Relaxed crystal structures

ScTi2H4 (Fd-3m), relaxed in PBEsol:
{"group": "Fd-3m", "origin": 2, "cell": {"a": 8.101}, "sites": [["Sc", "8a", 0.125, 0.125, 0.125], ["Ti", "16d", 0.5, 0.5, 0.5], ["H", "32e", 0.2682, 0.2682, 0.2682]]}
